Relaxed structures: Ru2PtAl3

In Ru2PtAl3, one Al atom in 12 (14-fold site) was replaced by Ni, Zn or Cd. All runs used one cell of 24 atoms, in which the atoms and the lattice relaxed.

Ni substituting for Al (14-fold site) in Ru2PtAl3 (Cmmm), 1 in 12, relaxed in r2SCAN:
24
Lattice="2.0933 6.288 -3.0473 2.0933 -6.288 -3.0473 -4.1896 0 -6.0967" pbc="T T T"
Pt -0.001 0.006 -9.149
Ru -2.073 2.056 -9.129
Al -2.098 -4.117 -7.622
Al -0.002 -2.169 -7.62
Al -2.073 0.005 -7.615
Al 2.07 0.005 -7.625
Ni -0.002 2.144 -7.62
Al -2.092 4.116 -7.616
Ru -0.026 -4.229 -6.085
Ru -2.1 -2.082 -6.081
Ru 2.097 -2.048 -6.099
Pt -0.002 0.006 -6.09
Ru -2.071 2.059 -6.107
Ru 2.069 2.056 -6.11
Ru 0.003 4.206 -6.111
Al 2.093 -4.102 -4.571
Al -0.005 -2.172 -4.576
Al -2.095 0.004 -4.572
Al 2.093 0.009 -4.571
Al 0.001 2.171 -4.57
Al 2.093 4.11 -4.571
Ru 2.089 -2.048 -3.043
Pt -0.002 0.007 -3.038
Pt 0.001 0.007 -0.01

Ni substituting for Al (14-fold site) in Ru2PtAl3 (Cmmm), 1 in 12, relaxed in PBEsol:
24
Lattice="2.0888 6.2738 -3.0417 2.0888 -6.2738 -3.0417 -4.1804 0 -6.0853" pbc="T T T"
Pt -0.001 0.007 -9.132
Ru -2.068 2.052 -9.112
Al -2.093 -4.109 -7.604
Al -0.002 -2.163 -7.605
Al -2.067 0.008 -7.602
Al 2.063 0.008 -7.609
Ni -0.002 2.138 -7.605
Al -2.085 4.106 -7.602
Ru -0.026 -4.219 -6.074
Ru -2.095 -2.078 -6.068
Ru 2.092 -2.044 -6.088
Pt -0.003 0.007 -6.079
Ru -2.066 2.054 -6.095
Ru 2.064 2.052 -6.099
Ru 0.003 4.196 -6.101
Al 2.088 -4.095 -4.563
Al -0.007 -2.168 -4.568
Al -2.091 0.003 -4.564
Al 2.088 0.008 -4.563
Al 0.001 2.165 -4.565
Al 2.088 4.103 -4.563
Ru 2.085 -2.044 -3.037
Pt -0.002 0.006 -3.032
Pt 0.002 0.006 -0.01

Ni substituting for Al (14-fold site) in Ru2PtAl3 (Cmmm), 1 in 12, relaxed in HSE06:
24
Lattice="2.0869 6.2734 -3.0346 2.0869 -6.2734 -3.0346 -4.1781 0 -6.0723" pbc="T T T"
Pt -0.004 0.007 -9.116
Ru -2.067 2.048 -9.09
Al -2.094 -4.095 -7.592
Al -0.003 -2.175 -7.588
Al -2.066 0 -7.579
Al 2.061 0 -7.598
Ni -0.003 2.136 -7.588
Al -2.084 4.096 -7.585
Ru -0.027 -4.221 -6.06
Ru -2.095 -2.072 -6.061
Ru 2.09 -2.038 -6.072
Pt -0.001 0.007 -6.061
Ru 2.062 2.048 -6.087
Ru -2.065 2.052 -6.083
Ru 0.003 4.202 -6.081
Al 2.086 -4.079 -4.552
Al -0.009 -2.177 -4.557
Al -2.09 0.006 -4.554
Al 2.086 0.009 -4.552
Al 2.086 4.09 -4.552
Al 0.001 2.178 -4.55
Ru 2.082 -2.038 -3.033
Pt -0.001 0.008 -3.024
Pt 0 0.008 -0.011

Zn substituting for Al (14-fold site) in Ru2PtAl3 (Cmmm), 1 in 12, relaxed in r2SCAN:
24
Lattice="2.0951 6.2982 -3.0674 2.0951 -6.2982 -3.0674 -4.1893 0 -6.1343" pbc="T T T"
Pt -0.003 -0.008 -9.209
Al -2.095 -4.12 -7.674
Al 0.001 -2.179 -7.668
Al -2.089 0.002 -7.665
Al 2.09 0.002 -7.672
Zn 0.001 2.163 -7.668
Al -2.089 4.119 -7.663
Ru 0.006 -4.247 -6.139
Ru -2.099 -2.043 -6.144
Ru 2.1 -2.048 -6.133
Pt 0.004 -0.008 -6.128
Ru 2.101 2.05 -6.132
Ru -2.1 2.051 -6.13
Ru 0.005 4.255 -6.125
Al 2.095 -4.115 -4.601
Al -0.006 -2.179 -4.606
Al -2.095 0.002 -4.601
Al 2.095 0.002 -4.601
Al 0.001 2.179 -4.595
Al 2.095 4.118 -4.601
Pt 2.092 -6.298 -3.07
Ru 2.091 -2.048 -3.069
Pt 0.003 0.001 -3.065
Ru 2.089 2.05 -3.07

Zn substituting for Al (14-fold site) in Ru2PtAl3 (Cmmm), 1 in 12, relaxed in PBEsol:
24
Lattice="2.0903 6.285 -3.0613 2.0903 -6.285 -3.0613 -4.1796 0 -6.1218" pbc="T T T"
Pt -0.002 -0.007 -9.19
Al -2.09 -4.112 -7.656
Al 0.001 -2.173 -7.653
Al 2.084 0.003 -7.656
Zn 0.001 2.158 -7.653
Al -2.083 0.003 -7.65
Al -2.082 4.111 -7.648
Ru 0.005 -4.239 -6.126
Ru -2.094 -2.039 -6.131
Ru 2.095 -2.044 -6.121
Pt 0.003 -0.007 -6.116
Ru -2.094 2.046 -6.119
Ru 2.095 2.045 -6.12
Ru 0.005 4.246 -6.113
Al 2.09 -4.107 -4.592
Al -0.007 -2.174 -4.596
Al -2.09 0.002 -4.591
Al 2.09 0.001 -4.592
Al 0.001 2.173 -4.589
Al 2.09 4.111 -4.592
Pt 2.088 -6.284 -3.064
Ru 2.086 -2.044 -3.062
Pt 0.003 0.001 -3.059
Ru 2.086 2.045 -3.063

Zn substituting for Al (14-fold site) in Ru2PtAl3 (Cmmm), 1 in 12, relaxed in HSE06:
24
Lattice="2.0907 6.2839 -3.0567 2.0907 -6.2839 -3.0567 -4.1817 0 -6.1135" pbc="T T T"
Pt -0.004 -0.01 -9.18
Al -2.092 -4.098 -7.644
Al 0 -2.184 -7.642
Al -2.085 0.004 -7.639
Al 2.085 0.004 -7.644
Zn 0 2.165 -7.642
Al -2.082 4.094 -7.638
Ru 0.014 -4.242 -6.122
Ru -2.095 -2.028 -6.127
Ru 2.094 -2.039 -6.111
Pt 0.004 -0.01 -6.104
Pt 4.178 -0.001 -6.115
Ru -2.105 2.042 -6.104
Ru 2.105 2.041 -6.106
Ru 0.004 4.255 -6.1
Al 2.091 -4.095 -4.585
Al -0.009 -2.19 -4.589
Al -2.091 0.001 -4.585
Al 2.091 0.001 -4.585
Al 0.001 2.186 -4.583
Al 2.091 4.1 -4.585
Ru 2.087 -2.039 -3.059
Pt 0.003 -0.001 -3.055
Ru 2.077 2.041 -3.064

Cd substituting for Al (14-fold site) in Ru2PtAl3 (Cmmm), 1 in 12, relaxed in r2SCAN:
24
Lattice="2.1089 6.33 -3.0889 2.1089 -6.33 -3.0889 -4.2196 0 -6.1791" pbc="T T T"
Pt -0.007 -0.05 -9.325
Al -2.111 -4.132 -7.717
Al -0.001 -2.18 -7.723
Al -2.109 0.007 -7.731
Al 2.107 0.007 -7.715
Cd -0.001 2.148 -7.723
Al -2.123 4.139 -7.733
Ru 0.051 -4.271 -6.208
Ru 2.113 -2.058 -6.178
Ru -2.116 -2.016 -6.215
Pt 0.005 -0.05 -6.121
Ru -2.162 2.059 -6.149
Ru 2.158 2.059 -6.146
Ru 0.004 4.315 -6.142
Al 2.109 -4.132 -4.634
Al 0.012 -2.191 -4.625
Al -2.11 0.003 -4.634
Al 2.109 -0.01 -4.634
Al 0 2.198 -4.64
Al 2.109 4.153 -4.634
Ru 2.105 -2.058 -3.089
Pt 0.004 0.001 -3.082
Ru 2.059 2.059 -3.122
Pt -0.004 0.001 -0.007

Cd substituting for Al (14-fold site) in Ru2PtAl3 (Cmmm), 1 in 12, relaxed in PBEsol:
24
Lattice="2.1035 6.3156 -3.0822 2.1035 -6.3156 -3.0822 -4.2081 0 -6.1652" pbc="T T T"
Pt -0.006 -0.049 -9.304
Al -2.105 -4.125 -7.693
Al -0.001 -2.174 -7.706
Al -2.1 0.011 -7.715
Al 2.098 0.011 -7.697
Cd -0.001 2.144 -7.706
Al -2.113 4.127 -7.716
Ru 0.05 -4.261 -6.194
Ru 2.107 -2.054 -6.166
Ru -2.109 -2.011 -6.2
Pt 0.005 -0.049 -6.108
Ru -2.154 2.054 -6.136
Ru 2.152 2.054 -6.132
Ru 0.004 4.305 -6.13
Al 2.103 -4.124 -4.623
Al 0.008 -2.189 -4.614
Al -2.104 0.003 -4.624
Al 2.103 -0.012 -4.623
Al 0 2.191 -4.637
Al 2.103 4.146 -4.623
Ru 2.1 -2.054 -3.081
Pt 0.004 0.001 -3.076
Ru 2.055 2.054 -3.115
Pt -0.004 0.001 -0.006

Cd substituting for Al (14-fold site) in Ru2PtAl3 (Cmmm), 1 in 12, relaxed in HSE06:
24
Lattice="2.1042 6.3135 -3.0776 2.1042 -6.3135 -3.0776 -4.2115 0 -6.1574" pbc="T T T"
Pt -0.008 -0.049 -9.293
Al -2.109 -4.109 -7.69
Al -0.002 -2.184 -7.695
Al -2.105 0.007 -7.704
Al 2.101 0.007 -7.687
Cd -0.002 2.146 -7.695
Al -2.118 4.115 -7.705
Ru 0.054 -4.263 -6.188
Ru -2.112 -2.004 -6.195
Ru 2.107 -2.048 -6.154
Pt 0.004 -0.049 -6.098
Ru 2.158 2.05 -6.122
Ru -2.163 2.051 -6.125
Ru 0.004 4.31 -6.118
Al 2.104 -4.11 -4.617
Al 0.009 -2.198 -4.608
Al -2.106 0.002 -4.618
Al 2.104 -0.009 -4.617
Al 0.001 2.204 -4.623
Al 2.104 4.132 -4.617
Ru 2.1 -2.048 -3.079
Pt 0.004 -0.001 -3.071
Ru 2.05 2.05 -3.112
Pt -0.005 -0.001 -0.007
